Relaxed surfaces of Mg4TiK2F14 (C2/m)

Miller indices refer to the conventional cell with roughly a = 13.1 Å, b = 6.0 Å, c = 13.3 Å, beta = 90.2°. A slab's termination, or an adsorbate's site, needn't be the most stable one. Unless it was free, the lattice is the bulk crystal's, which may come from another functional.

A (001) slab (28 F, 4 K, 8 Mg and 2 Ti atoms), relaxed in r2SCAN:
42
Lattice="5.9763 0 0 -2.9881 6.6131 0 0 0 28.0614" pbc="T T F"
F -1.558 4.956 7.808
F 1.558 4.956 7.808
F 0 0.208 8.935
F 2.988 3.091 8.936
Ti 2.988 4.957 8.927
K 2.988 0.354 9.262
K 0 2.95 9.266
F -1.651 4.958 10.37
F 1.651 4.958 10.37
F 1.49 1.653 11.112
F 4.487 1.653 11.112
F 0 3.66 12.291
F 0 6.259 12.276
Mg 0 1.626 12.389
Mg 2.988 1.685 12.369
F 2.988 3.664 12.422
Mg -1.503 4.963 12.384
Mg 1.503 4.963 12.384
F 2.988 6.261 12.422
F 1.513 1.649 13.705
F 4.464 1.649 13.705
F -1.475 4.964 14.356
F 1.475 4.964 14.356
F 0 0.352 15.639
F 0 2.949 15.639
Mg 1.485 1.651 15.678
Mg 4.492 1.651 15.678
Mg 0 4.929 15.692
Mg 2.988 4.988 15.672
F 2.988 0.355 15.785
F 2.988 2.953 15.771
F -1.499 4.96 16.95
F 1.499 4.96 16.95
F 1.337 1.655 17.692
F 4.639 1.655 17.692
K 2.988 3.663 18.796
K 0 6.26 18.799
Ti 0 1.656 19.134
F 0 3.522 19.125
F 2.988 6.405 19.126
F 1.43 1.657 20.254
F 4.546 1.657 20.254

A (201) slab (56 F, 8 K, 16 Mg and 4 Ti atoms), relaxed in r2SCAN:
84
Lattice="5.9763 0 0 -2.9881 14.747 0 0 0 26.9993" pbc="T T F"
F 1.571 0.301 7.677
F 4.405 0.301 7.677
K 2.988 2.584 8.121
F 0 2.94 8.151
Mg 2.988 14.186 8.405
Mg 0 13.98 8.473
F 0 10.491 8.612
F -1.561 12.816 8.727
F 1.561 12.816 8.727
F 2.988 10.213 8.759
K 2.988 7.563 9.219
F 1.421 4.876 9.252
F 4.555 4.876 9.252
F 0 7.525 9.436
Mg -1.491 11.033 9.674
Mg 1.491 11.033 9.674
Ti 0 3.831 9.76
F 2.988 0.259 10.137
F 0 0.186 10.176
F 1.371 2.54 10.37
F 4.605 2.54 10.37
F -1.353 9.349 10.813
F 1.353 9.349 10.813
F 0 11.825 10.795
F 2.988 11.7 10.865
Ti 0 8.035 11.188
Mg 1.485 0.806 11.368
Mg 4.492 0.806 11.368
F 0 4.478 11.478
F 1.406 6.891 11.582
F 4.57 6.891 11.582
K 2.988 4.563 11.83
F -1.481 13.765 12.177
F 1.481 13.765 12.177
F 0 1.363 12.511
F 2.988 1.467 12.453
Mg 0 12.5 12.641
Mg 2.988 12.518 12.685
F 0 8.565 12.983
K 2.988 9.061 13.081
F -1.487 11.366 13.198
F 1.487 11.366 13.198
F 1.501 3.381 13.801
F 4.475 3.381 13.801
K 0 5.686 13.918
F 2.988 6.182 14.016
Mg 0 2.229 14.315
Mg 2.988 2.247 14.358
F 0 13.28 14.546
F 2.988 13.384 14.488
F 1.507 0.982 14.823
F 4.469 0.982 14.823
K 0 10.184 15.169
F -1.582 7.856 15.418
F 1.582 7.856 15.418
F 2.988 10.269 15.521
Mg -1.504 13.941 15.631
Mg 1.504 13.941 15.631
Ti 2.988 6.712 15.812
F 0 3.047 16.134
F 2.988 2.922 16.204
F 1.635 5.398 16.186
F 4.341 5.398 16.186
F -1.617 12.207 16.629
F 1.617 12.207 16.629
F 2.988 14.561 16.823
F 0 14.488 16.863
Ti 2.988 10.916 17.239
Mg 1.497 3.714 17.325
Mg 4.48 3.714 17.325
F 2.988 7.222 17.564
F -1.567 9.871 17.748
F 1.567 9.871 17.748
K 0 7.184 17.78
F 0 4.534 18.24
F 1.427 1.931 18.272
F 4.549 1.931 18.272
F 2.988 4.256 18.387
Mg 2.988 0.767 18.527
Mg 0 0.561 18.594
F 2.988 11.807 18.848
K 0 12.163 18.878
F -1.417 14.446 19.322
F 1.417 14.446 19.322

A (110) slab (56 F, 8 K, 16 Mg and 4 Ti atoms), relaxed in r2SCAN:
84
Lattice="7.2569 0 0 0.2504 13.3158 0 0 0 27.7456" pbc="T T F"
F 3.589 10.282 7.867
F 1.161 11.427 8.44
K 1.823 8.575 8.701
F 6.401 0.288 9.084
Mg 2.994 11.446 9.149
Mg 6.712 11.688 9.191
F 6.483 7.016 9.279
F 6.397 9.68 9.258
F 4.015 1.727 9.647
F 4.175 8.049 9.885
F 4.829 11.785 9.903
K 4.61 4.994 10.197
F 2.4 12.964 10.369
Mg 5.763 1.408 10.474
Mg 2.333 1.589 10.522
F 2.063 6.218 10.488
Ti 5.917 8.275 10.46
F 2.184 3.585 10.562
F 2.438 10.338 10.635
F 7.092 4.78 10.983
F 0.408 1.641 11.147
F 7.165 11.647 11.086
F 0.333 8.416 11.232
F 5.212 2.832 11.742
Ti 1.489 4.989 11.716
F 5.285 9.649 11.718
F 5.468 7.064 11.839
Mg 5.33 11.62 11.837
F 5.174 0.265 11.931
Mg 1.734 11.659 11.855
F 2.735 1.539 12.4
K 2.819 8.378 12.408
F 3.189 5.089 12.516
F 3.556 11.686 12.708
F 1.027 3.634 13.03
F 0.896 6.211 12.977
Mg 0.9 1.649 13.134
Mg 4.552 1.673 13.194
F 1.06 13.009 13.154
F 1.146 10.406 13.256
K 5.642 4.857 13.739
F 5.917 11.531 13.751
F 6.386 1.831 13.995
K 6.661 8.505 14.007
F 3.901 2.956 14.49
F 3.987 0.353 14.591
Mg 0.495 11.689 14.552
Mg 4.147 11.713 14.612
F 4.02 9.728 14.716
F 4.15 7.151 14.769
F 1.49 1.676 15.038
F 1.858 8.273 15.23
K 2.228 4.984 15.337
F 2.312 11.823 15.346
F 7.13 13.097 15.814
Mg 3.313 1.703 15.89
Mg 6.973 1.742 15.909
F 6.835 6.298 15.906
F 7.019 3.713 16.027
Ti 3.558 8.373 16.03
F 7.091 10.531 16.003
F 4.714 4.946 16.514
F 4.638 11.721 16.599
F 5.138 1.715 16.66
F 5.211 8.582 16.762
F 2.608 3.024 17.111
F 2.862 9.777 17.184
Mg 2.714 11.773 17.223
Ti 6.386 5.087 17.286
F 2.983 7.144 17.258
Mg 6.54 11.954 17.271
F 2.647 0.398 17.377
K 0.436 8.368 17.549
F 0.218 1.577 17.842
F 0.872 5.313 17.861
F 1.031 11.635 18.099
F 5.907 3.683 18.488
F 5.82 6.346 18.467
Mg 5.591 1.674 18.555
Mg 2.052 1.916 18.597
F 5.903 13.074 18.662
K 3.224 4.788 19.045
F 3.886 1.935 19.306
F 1.457 3.08 19.879

A (20-1) slab (56 F, 8 K, 16 Mg and 4 Ti atoms), relaxed in r2SCAN:
84
Lattice="5.9763 0 0 2.9881 14.9914 0 0 0 27.0977" pbc="T T F"
F 4.539 13.281 7.725
F 7.414 13.281 7.725
K 5.976 10.957 8.115
F 2.988 10.673 8.185
Mg 2.988 14.169 8.487
Mg 5.976 14.289 8.535
F 5.976 2.88 8.733
F 1.485 0.497 8.848
F 4.492 0.497 8.848
F 2.988 3.06 8.849
F 4.348 8.643 9.193
F 7.605 8.643 9.193
K 2.988 5.785 9.448
F 5.976 5.896 9.692
Mg 1.478 2.298 9.784
Mg 4.498 2.298 9.784
Ti 2.988 9.726 9.757
F 5.976 13.238 10.179
F 2.988 13.321 10.215
F 4.374 10.957 10.423
F 7.578 10.957 10.423
F 5.976 1.549 10.941
F 1.387 3.997 10.901
F 4.59 3.997 10.901
F 2.988 1.596 10.964
Ti 5.976 5.244 11.409
F 2.988 8.927 11.424
Mg 4.474 12.707 11.414
Mg 7.479 12.707 11.414
K 5.976 8.915 11.748
F 1.385 6.397 11.865
F 4.592 6.397 11.865
F 4.491 14.497 12.211
F 7.462 14.497 12.211
F 2.988 12.149 12.549
F 5.976 12.06 12.503
Mg 5.976 0.753 12.728
Mg 2.988 0.73 12.769
F 5.976 4.45 13.071
F 1.495 1.851 13.343
F 4.481 1.851 13.343
K 2.988 4.108 13.251
K 2.988 7.845 13.847
F 4.481 10.102 13.755
F 7.472 10.102 13.755
F 5.976 7.502 14.027
Mg 2.988 11.223 14.329
Mg 5.976 11.2 14.37
F 5.976 14.795 14.549
F 2.988 14.884 14.595
F 4.474 12.447 14.887
F 7.479 12.447 14.887
F 1.385 5.556 15.232
F 4.592 5.556 15.232
K 5.976 3.038 15.35
F 2.988 3.026 15.674
Ti 5.976 6.709 15.689
Mg 4.491 14.237 15.684
Mg 7.462 14.237 15.684
F 2.988 10.356 16.134
F 4.59 7.955 16.196
F 7.363 7.955 16.196
F 5.976 10.403 16.157
F 1.602 0.996 16.675
F 4.374 0.996 16.675
F 5.976 13.624 16.882
F 2.988 13.706 16.919
Ti 2.988 2.227 17.34
Mg 4.498 9.655 17.314
Mg 7.454 9.655 17.314
F 5.976 6.057 17.406
K 2.988 6.167 17.65
F 1.628 3.31 17.905
F 4.348 3.31 17.905
F 2.988 8.893 18.249
F 4.492 11.456 18.249
F 7.461 11.456 18.249
F 5.976 9.073 18.365
Mg 2.988 12.655 18.563
Mg 5.976 12.776 18.611
F 2.988 1.28 18.913
K 5.976 0.996 18.983
F 4.425 13.664 19.373
F 7.527 13.664 19.373

A (11-1) slab (84 F, 12 K, 24 Mg and 6 Ti atoms), relaxed in r2SCAN:
126
Lattice="7.2569 0 0 -2.2104 14.4293 0 0 0 31.5191" pbc="T T F"
F 1.909 5.755 7.819
F 3.957 0.942 8.721
F -0.257 4.449 8.736
F 4.208 13.952 8.714
F 1.16 10.313 8.842
F 2.107 3.185 8.88
K 2.51 8.161 8.893
F -1.253 11.646 8.901
Ti 1.394 4.884 9.322
Mg 5.72 1.119 9.517
Mg 2.298 1.275 9.541
Mg 4.321 12.238 9.528
Mg 0.564 11.938 9.583
F 0.608 6.509 10.007
F 0.386 1.526 10.113
F 2.406 12.496 10.131
F 2.973 5.5 10.161
F -0.066 13.798 10.152
F 5.181 2.829 10.274
F 3.974 10.339 10.277
K -0.607 9.06 10.431
K 5.525 5.284 11.025
F 0.921 4.127 11.094
F 4.204 7.965 11.238
F 5.176 0.519 11.325
F 2.7 1.912 11.312
F 4.741 12.833 11.314
F 1.856 9.023 11.375
F 0.013 11.464 11.372
Mg 0.867 2.307 11.933
Mg 4.523 2.282 12.006
Ti 3.534 9.523 12
Mg 2.908 13.133 11.992
Mg -0.693 13.177 12.013
F 5.191 9.964 12.634
F 2.852 11.226 12.581
F 0.841 0.486 12.727
F 6.358 2.71 12.723
F 3.894 3.987 12.724
K 2.142 6.088 12.714
F -0.401 7.666 12.796
F 1.132 13.475 12.783
F 1.464 3.078 13.693
F 3.024 8.884 13.651
F 3.963 1.613 13.783
F 4.631 6.604 13.763
K 0.38 10.351 13.809
F -1.266 12.53 13.779
F 3.491 13.734 13.811
F -0.322 5.277 13.863
Ti -0.969 6.996 14.421
Mg -0.324 3.339 14.507
Mg 3.31 3.375 14.49
Mg -1.911 14.212 14.526
Mg 1.7 14.227 14.528
F 0.709 7.431 15.11
F 5.672 8.61 15.122
F 2.108 0.173 15.247
F 6.892 1.512 15.242
F 5.126 3.694 15.24
F 2.636 5.056 15.24
K 4.238 11.114 15.314
F 1.585 12.392 15.384
F 5.796 6.234 16.135
K 3.143 7.511 16.205
F 4.466 0.503 16.28
F 2.7 2.684 16.277
F 0.227 4.024 16.272
F 4.745 13.57 16.279
F 1.71 10.015 16.397
F -0.584 11.194 16.409
Mg 6.282 0.822 17.029
Mg 2.659 0.857 17.012
Mg 2.035 4.414 16.993
Mg 5.682 4.398 16.991
Ti 1.094 11.63 17.098
F 5.63 2.583 17.736
F 3.891 4.892 17.708
F 1.391 6.096 17.74
K -0.255 8.275 17.71
F 0.446 13.349 17.657
F 0.871 1.119 17.826
F 2.751 12.021 17.756
F 4.358 9.742 17.868
F 6.25 5.151 18.736
F 0.526 10.96 18.723
F 5.698 0.21 18.795
F 3.234 1.486 18.796
F 1.494 3.71 18.792
K 5.24 12.538 18.805
F 4.53 7.4 18.938
F 2.19 8.662 18.885
Mg 5.069 1.914 19.513
Mg 0.818 5.449 19.506
Mg 4.474 5.493 19.527
Ti 3.848 9.103 19.519
Mg 1.468 1.889 19.586
F 0.112 7.162 20.147
F 5.526 9.603 20.144
F 6.893 2.285 20.207
F 4.416 3.677 20.194
F 2.64 5.793 20.205
F 3.177 10.661 20.281
F 1.414 0.069 20.425
K 1.857 13.342 20.494
K 0.732 9.566 21.088
F 4.411 1.368 21.245
F 3.408 8.287 21.243
F 1.95 2.67 21.407
F 0.191 4.827 21.367
F 4.976 6.13 21.388
F 4.409 13.126 21.358
F -0.484 12.116 21.513
Mg -0.439 6.688 21.936
Mg 0.037 2.922 21.978
Mg 3.872 3.077 22.002
Mg 3.061 6.388 21.991
Ti -1.269 13.741 22.198
F 0.229 1.012 22.639
F 1.378 6.98 22.619
K 4.872 10.464 22.627
F -1.035 8.312 22.677
F 5.635 3.255 22.798
F 3.174 4.674 22.805
F 0.381 14.177 22.783
F -1.785 12.871 23.7

A (10-1) slab (84 F, 12 K, 24 Mg and 6 Ti atoms), relaxed in r2SCAN:
126
Lattice="5.9763 0 0 0 18.9625 0 0 0 32.3469" pbc="T T F"
F 2.988 10.908 7.939
K 0 11.19 7.924
F 1.564 8.737 8.277
F 4.413 8.737 8.277
F 1.439 13.542 8.257
F 4.538 13.542 8.257
Ti 2.988 9.498 9.11
Mg 2.988 14.147 9.258
Mg 0 14.243 9.34
F 1.502 15.268 10.035
F 4.474 15.268 10.035
F 1.63 10.47 10.174
F 4.346 10.47 10.174
F 2.988 8.144 10.403
F 0 12.727 10.573
F 2.988 12.811 10.645
K 0 8.288 10.745
F 2.988 17.554 10.661
F 0 17.69 10.822
Mg 1.51 16.683 11.488
Mg 4.467 16.683 11.488
Mg 1.505 11.871 11.599
Mg 4.471 11.871 11.599
K 0 1.135 12.202
F 0 6.119 12.376
F 0 10.917 12.435
F 2.988 15.624 12.369
F 0 15.663 12.408
F 2.988 1.175 12.493
K 2.988 6.458 12.541
F 2.988 11.004 12.522
F 1.365 3.924 12.847
F 4.611 3.924 12.847
F 1.484 13.303 12.926
F 4.493 13.303 12.926
F 1.49 8.668 12.967
F 4.486 8.668 12.967
F 1.598 17.966 13.061
F 4.379 17.966 13.061
Ti 0 4.794 13.694
Mg 2.988 14.308 13.825
Ti 2.988 0.029 13.927
Mg 0 9.526 13.914
Mg 2.988 9.555 13.866
Mg 0 14.271 13.86
F 1.604 0.986 14.716
F 4.373 0.986 14.716
F 1.362 5.789 14.683
F 4.615 5.789 14.683
F 1.509 10.485 14.818
F 4.468 10.485 14.818
F 1.493 15.158 14.752
F 4.483 15.158 14.752
F 0 3.532 15.034
F 2.988 8.031 15.192
F 0 12.821 15.246
K 2.988 3.418 15.339
F 0 8.12 15.288
F 2.988 12.899 15.325
K 0 17.341 15.328
F 2.988 17.717 15.255
Mg 1.487 7.166 16.173
Mg 4.489 7.166 16.173
Mg 1.487 11.925 16.174
Mg 4.489 11.925 16.174
K 0 1.75 17.019
F 2.988 6.192 17.022
K 2.988 15.673 17.008
F 2.988 1.374 17.091
F 0 6.27 17.1
F 0 10.971 17.059
F 2.988 11.06 17.155
F 0 15.559 17.313
F 1.509 8.606 17.529
F 4.468 8.606 17.529
F 1.493 3.933 17.595
F 4.483 3.933 17.595
F 1.604 18.105 17.631
F 4.373 18.105 17.631
F 1.362 13.302 17.663
F 4.615 13.302 17.663
Ti 2.988 0.1 18.42
Mg 0 9.565 18.433
Mg 0 4.82 18.487
Mg 2.988 4.783 18.522
Mg 2.988 9.536 18.481
Ti 0 14.297 18.652
F 1.598 1.125 19.286
F 4.379 1.125 19.286
F 1.484 5.788 19.421
F 4.493 5.788 19.421
F 1.49 10.424 19.38
F 4.486 10.424 19.38
F 1.365 15.167 19.5
F 4.611 15.167 19.5
F 2.988 8.088 19.824
K 2.988 12.633 19.806
F 0 3.429 19.939
F 0 8.174 19.912
F 2.988 17.916 19.854
F 2.988 3.467 19.978
F 0 12.972 19.971
K 0 17.956 20.145
Mg 1.505 7.22 20.748
Mg 4.471 7.22 20.748
Mg 1.51 2.408 20.858
Mg 4.467 2.408 20.858
F 0 1.401 21.525
K 0 10.803 21.602
F 2.988 1.537 21.686
F 2.988 6.28 21.702
F 0 6.364 21.774
F 2.988 10.947 21.944
F 1.63 8.621 22.173
F 4.346 8.621 22.173
F 1.502 3.823 22.312
F 4.474 3.823 22.312
Mg 0 4.848 23.007
Mg 2.988 4.944 23.089
Ti 2.988 9.593 23.237
F 1.439 5.55 24.09
F 4.538 5.55 24.09
F 1.564 10.354 24.07
F 4.413 10.354 24.07
K 0 7.901 24.423
F 2.988 8.183 24.408
